Relaxed structures from a DFT study of the reaction Al(C2H5)3* → Al(C2H5)2* + C2H5* on Al-terminated θ-CuAl2(001) precovered with 2.2 dmap per nm²

They can include metastable forms and reference structures, such as a clean host or a free molecule. Learned potentials proposed many of the starting structures, and made any amorphous part.

A slab (Al80C20Cu30H48N4O4), relaxed in rev-vdW-DF2 with the first 60 atoms held:
186
Lattice="13.5152 0 0 0 13.5152 0 0 0 27.5" pbc="T T F"
Al 2.275 0.068 6
Al 5.474 0.428 6
Al 13.447 2.275 6
Al 3.131 2.635 6
Al 7.681 2.771 6
Al 10.88 3.131 6
Al 5.338 4.978 6
Al 8.537 5.338 6
Al 13.087 5.474 6
Al 2.771 5.834 6
Al 10.744 7.681 6
Al 0.428 8.041 6
Al 4.978 8.177 6
Al 8.177 8.537 6
Al 2.635 10.384 6
Al 5.834 10.744 6
Al 10.384 10.88 6
Al 0.068 11.24 6
Al 8.041 13.087 6
Al 11.24 13.447 6
Cu 0 0 7.218
Cu 9.461 1.352 7.218
Cu 5.406 2.703 7.218
Cu 1.352 4.055 7.218
Cu 10.812 5.406 7.218
Cu 6.758 6.758 7.218
Cu 2.703 8.109 7.218
Cu 12.164 9.461 7.218
Cu 8.109 10.812 7.218
Cu 4.055 12.164 7.218
Al 3.987 0.924 8.435
Al 7.186 1.284 8.435
Al 11.736 1.419 8.435
Al 1.419 1.779 8.435
Al 9.393 3.627 8.435
Al 12.591 3.987 8.435
Al 3.627 4.122 8.435
Al 6.826 4.482 8.435
Al 1.284 6.33 8.435
Al 4.482 6.69 8.435
Al 9.033 6.826 8.435
Al 12.232 7.186 8.435
Al 6.69 9.033 8.435
Al 9.889 9.393 8.435
Al 0.924 9.529 8.435
Al 4.122 9.889 8.435
Al 12.096 11.736 8.435
Al 1.779 12.096 8.435
Al 6.33 12.232 8.435
Al 9.529 12.591 8.435
Cu 0 0 9.653
Cu 9.461 1.352 9.653
Cu 5.406 2.703 9.653
Cu 1.352 4.055 9.653
Cu 10.812 5.406 9.653
Cu 6.758 6.758 9.653
Cu 2.703 8.109 9.653
Cu 12.164 9.461 9.653
Cu 8.109 10.812 9.653
Cu 4.055 12.164 9.653
Al 8.518 5.276 10.739
Al 10.415 10.975 10.714
Al 0.129 11.237 10.744
Al 5.481 0.404 10.816
Al 13.418 2.276 10.76
Al 3.103 2.568 10.765
Al 7.691 2.75 10.824
Al 10.901 3.11 10.786
Al 5.306 5.009 10.775
Al 13.111 5.46 10.802
Al 2.728 5.866 10.831
Al 10.664 7.716 10.765
Al 0.449 8.016 10.783
Al 4.962 8.211 10.759
Al 5.801 10.74 10.774
Al 8.024 13.09 10.815
Al 2.253 0.012 10.858
Al 8.157 8.554 10.863
Al 2.674 10.377 10.862
Al 11.271 13.51 10.917
Cu 5.443 2.687 12.109
Cu 10.864 5.393 12.129
Cu 6.793 6.787 12.124
Cu 12.167 9.429 12.088
Cu 8.072 10.79 12.121
Cu 9.502 1.333 12.168
Cu 1.356 4.107 12.152
Cu 2.66 8.114 12.189
Cu 4.002 12.147 12.176
Cu 13.505 13.508 12.175
Al 12.424 7.138 12.813
Al 3.72 4.175 12.937
Al 0.948 9.8 12.944
Al 3.921 0.975 13.032
Al 1.431 1.8 13.007
Al 9.351 3.642 13.037
Al 12.535 3.69 12.974
Al 4.528 6.705 13.044
Al 9.088 6.805 12.973
Al 6.36 9.137 12.953
Al 9.945 9.546 13.049
Al 7.188 1.201 13.095
Al 6.877 4.488 13.064
Al 12.096 11.68 13.065
Al 6.306 12.245 13.075
Al 9.581 12.513 13.055
Al 11.694 1.223 13.542
Al 1.768 6.148 13.54
Al 3.889 9.973 13.476
Al 1.802 12.281 13.451
O 0.077 6.796 14.219
O 9.494 8.156 14.271
H 7.604 8.431 15.096
O 3.446 10 15.191
O 11.689 0.796 15.254
H 12.173 5.848 15.393
H 8.637 6.118 15.505
C 13.096 6.45 15.529
C 8.646 8.289 15.45
H 3.969 12.774 15.489
H 10.45 3.202 15.613
N 1.89 12.459 15.65
H 0.447 0.505 15.691
H 2.171 1.043 15.715
H 2.538 3.784 15.695
N 2.005 5.835 15.694
H 11.991 8.288 15.742
H 8.922 10.426 15.703
H 3.91 4.925 15.792
H 2.006 7.97 15.815
H 9.257 1.905 15.894
H 0.42 4.494 15.853
H 1.164 10.48 15.86
H 5.825 11.175 15.916
H 3.584 7.208 15.969
H 13.431 11.775 15.95
C 1.454 0.297 16.086
C 2.885 4.731 16.135
H 6.119 7.381 16.108
C 0.628 5.531 16.164
C 8.749 6.972 16.223
C 2.527 7.109 16.249
C 0.936 11.484 16.236
C 3.281 12.24 16.168
C 10.155 2.396 16.304
H 6.365 5.623 16.308
C 12.733 7.707 16.31
C 9.062 9.492 16.27
C 3.72 10.777 16.319
C 11.296 1.391 16.465
H 0.085 8.354 16.497
H 9.767 6.9 16.644
H 10.12 9.409 16.564
C 5.2 10.739 16.714
C 6.437 6.609 16.824
H 12.167 1.937 16.898
H 5.517 9.697 16.864
H 10.211 13.125 16.879
H 1.422 0.332 17.19
H 2.871 4.652 17.238
H 8.449 9.538 17.183
H 3.144 10.343 17.167
H 3.353 12.717 17.165
H 9.894 2.855 17.272
H 0.582 5.58 17.268
N 7.786 6.875 17.312
H 12.288 7.43 17.279
H 1.003 11.51 17.338
C 10.874 0.285 17.445
H 2.432 7.118 17.351
H 11.132 11.164 17.536
H 5.385 11.298 17.645
H 5.734 6.614 17.672
H 8.217 4.839 17.838
N 11.99 13.021 17.976
H 10.273 0.723 18.278
C 8.184 5.861 18.279
C 11.573 11.694 18.391
H 13.008 1.189 18.726
H 9.18 6.098 18.681
H 12.444 11.12 18.745
C 12.663 0.2 19.059
H 7.468 5.848 19.114
H 10.821 11.712 19.215
H 0.027 13.14 19.387
H 11.999 0.35 19.944
